Relaxed surfaces of W3O15Mo2 (P21/m)

Miller indices refer to the conventional cell with roughly a = 3.8 Å, b = 3.7 Å, c = 34.7 Å, beta = 91.2°. A slab's termination, or an adsorbate's site, needn't be the most stable one. Unless it was free, the lattice is the bulk crystal's, which may come from another functional.

A (001) slab (4 Mo, 30 O and 6 W atoms), relaxed in r2SCAN+rVV10:
40
Lattice="3.7071 0 0 0 3.8213 0 0 0 48.7681" pbc="T T F"
O 2.78 3.264 7.382
W 2.78 3.185 9.06
O 2.78 1.388 9.321
O 0.927 3.365 9.594
O 2.78 3.353 11.486
O 0.927 1.508 11.753
W 0.927 3.539 12.016
O 0.927 3.457 13.697
O 2.78 1.556 14.351
Mo 2.78 1.432 16.015
O 2.78 3.518 16.276
O 0.927 1.688 16.535
O 2.78 1.67 18.403
O 0.927 3.662 18.661
Mo 0.927 1.926 18.922
O 0.927 1.803 20.586
O 2.78 3.722 21.232
W 2.78 3.639 22.913
O 2.78 1.849 23.173
O 0.927 0.006 23.444
O 2.78 3.816 25.324
O 0.927 1.972 25.595
W 0.927 0.182 25.855
O 0.927 0.099 27.536
O 2.78 2.019 28.182
Mo 2.78 1.895 29.846
O 2.78 0.159 30.107
O 0.927 2.151 30.365
O 2.78 2.133 32.233
O 0.927 0.304 32.492
Mo 0.927 2.389 32.753
O 0.927 2.266 34.417
O 2.78 0.364 35.071
W 2.78 0.283 36.752
O 2.78 2.313 37.015
O 0.927 0.468 37.282
O 2.78 0.456 39.174
O 0.927 2.433 39.447
W 0.927 0.637 39.708
O 0.927 0.558 41.386

A (001) slab (8 Mo, 60 O and 12 W atoms), relaxed in r2SCAN+rVV10 with the first 42 atoms held:
80
Lattice="3.7071 0 0 0 3.8213 0 0 0 83.4324" pbc="T T F"
O 0.927 0.006 23.443
O 2.78 3.816 25.325
O 0.927 1.972 25.597
W 0.927 0.182 25.856
O 0.927 0.099 27.537
O 2.78 2.02 28.197
Mo 2.78 1.896 29.861
O 2.78 0.16 30.121
O 0.927 2.152 30.38
O 2.78 2.134 32.25
O 0.927 0.305 32.509
Mo 0.927 2.39 32.769
O 0.927 2.267 34.433
O 2.78 0.366 35.092
W 2.78 0.283 36.774
O 2.78 2.315 37.033
O 0.927 0.471 37.305
O 2.78 0.46 39.186
O 0.927 2.437 39.457
W 0.927 0.649 39.717
O 0.927 0.565 41.398
O 2.78 2.483 42.034
W 2.78 2.399 43.716
O 2.78 0.61 43.976
O 0.927 2.588 44.247
O 2.78 2.577 46.128
O 0.927 0.733 46.4
W 0.927 2.765 46.659
O 0.927 2.681 48.34
O 2.78 0.781 49
Mo 2.78 0.657 50.663
O 2.78 2.743 50.924
O 0.927 0.913 51.183
O 2.78 0.895 53.052
O 0.927 2.887 53.311
Mo 0.927 1.151 53.572
O 0.927 1.028 55.235
O 2.78 2.948 55.895
W 2.78 2.865 57.576
O 2.78 1.075 57.836
O 0.927 3.053 58.107
O 2.78 3.042 59.989
O 2.78 3.264 7.382
W 2.78 3.185 9.06
O 2.78 1.388 9.321
O 0.927 3.365 9.594
O 2.78 3.353 11.486
O 0.927 1.508 11.753
W 0.927 3.539 12.016
O 0.927 3.457 13.697
O 2.78 1.556 14.351
Mo 2.78 1.432 16.015
O 2.78 3.518 16.276
O 0.927 1.688 16.535
O 2.78 1.67 18.403
O 0.927 3.662 18.661
Mo 0.927 1.926 18.922
O 0.927 1.803 20.586
O 2.78 3.722 21.232
W 2.78 3.639 22.913
O 2.78 1.849 23.173
O 0.927 1.198 60.259
W 0.927 3.23 60.519
O 0.927 3.147 62.2
O 2.78 1.245 62.846
Mo 2.78 1.121 64.51
O 2.78 3.207 64.771
O 0.927 1.377 65.03
O 2.78 1.359 66.897
O 0.927 3.351 67.156
Mo 0.927 1.615 67.417
O 0.927 1.492 69.081
O 2.78 3.412 69.736
W 2.78 3.33 71.417
O 2.78 1.539 71.679
O 0.927 3.516 71.947
O 2.78 3.504 73.839
O 0.927 1.659 74.112
W 0.927 3.684 74.372
O 0.927 3.605 76.051
